Relaxed structures: In0.3125Ga0.6875As0.1875Sb0.8125/In0.375Al0.625As0.375Sb0.625 on GaSb(001)

Each layer is strained to the substrate's lattice, and an alloy is one quasirandom cell.

A superlattice of the two layers (Al15As14Ga15In18Sb34), relaxed in r2SCAN:
96
Lattice="8.6394 0 0 0 8.6394 0 0 0 36.9559" pbc="T T T"
In 4.276 8.605 0.647
In 0.053 0.074 0.769
In 4.364 4.364 0.812
Ga 8.602 4.315 0.886
As 6.562 4.4 2.297
Sb 6.453 8.574 2.353
Sb 2.195 0.028 2.535
Sb 2.091 4.305 2.46
Ga 6.503 6.38 3.795
In 6.49 2.271 3.864
Ga 2.149 6.451 3.99
Ga 2.158 2.2 4.051
Sb 4.391 6.43 5.412
Sb 8.576 6.446 5.436
Sb 0.032 2.186 5.601
Sb 4.294 2.201 5.568
Ga 4.355 8.595 6.96
Ga 8.613 8.577 6.989
Ga 4.431 4.362 7.061
Ga 8.528 4.378 7.089
Sb 2.174 4.432 8.447
As 6.462 4.353 8.519
Sb 2.167 8.518 8.471
Sb 6.48 8.633 8.535
Ga 6.492 2.283 9.928
In 2.124 2.182 10.047
Ga 6.406 6.387 9.996
Ga 2.244 6.44 10.097
As 4.347 6.436 11.414
Sb 4.444 2.175 11.547
Sb 8.619 6.37 11.511
Sb 8.492 2.295 11.65
In 4.405 4.446 13.144
In 4.343 8.486 13.066
In 8.609 8.6 13.153
Ga 8.523 4.395 13.256
Sb 2.089 4.347 14.727
As 6.528 4.465 14.728
Sb 2.174 8.609 14.84
Sb 6.453 8.486 14.852
In 6.465 2.278 16.215
Ga 2.164 2.203 16.267
Ga 2.149 6.425 16.345
Ga 6.478 6.338 16.352
Sb 0.077 2.246 17.851
Sb 4.231 2.192 17.869
Sb 0.003 6.344 17.877
Sb 4.301 6.409 17.89
Al 4.22 0.002 19.356
Al 0.024 4.279 19.53
Al 4.288 4.277 19.48
In 0.07 8.624 19.463
As 2.184 4.232 20.831
As 6.446 4.22 20.785
As 2.299 0.058 20.898
Sb 6.334 0.061 20.946
Al 2.225 2.172 22.233
In 2.27 6.442 22.333
Al 6.418 2.313 22.352
In 6.341 6.31 22.421
Sb 0.036 2.212 23.739
Sb 4.278 2.287 23.935
Sb 0.015 6.451 23.927
As 4.27 6.33 24.041
In 8.635 0.068 25.495
In 4.315 8.548 25.46
In 0.11 4.277 25.616
Al 4.197 4.41 25.568
Sb 6.379 4.345 27.115
As 2.271 4.358 27.13
Sb 2.158 8.617 27.221
Sb 6.478 8.597 27.223
Al 2.216 2.311 28.518
Al 6.43 2.182 28.632
Al 2.099 6.336 28.646
Al 6.573 6.431 28.762
Sb 0.037 2.294 30.02
As 0.052 6.324 30.086
Sb 4.281 2.188 30.168
Sb 4.292 6.462 30.204
In 0.124 8.565 31.52
Al 0.013 4.391 31.647
Al 4.187 0.027 31.695
Al 4.326 4.305 31.746
As 2.149 4.263 32.992
As 6.507 4.291 33.005
Sb 6.444 0.069 33.09
As 2.207 0.076 33.157
Al 2.136 2.237 34.441
Al 6.526 2.319 34.496
In 2.226 6.424 34.548
In 6.418 6.383 34.641
Sb 4.317 2.232 35.958
Sb 0.02 2.323 36.084
As 4.289 6.428 36.154
Sb 0.036 6.384 36.252
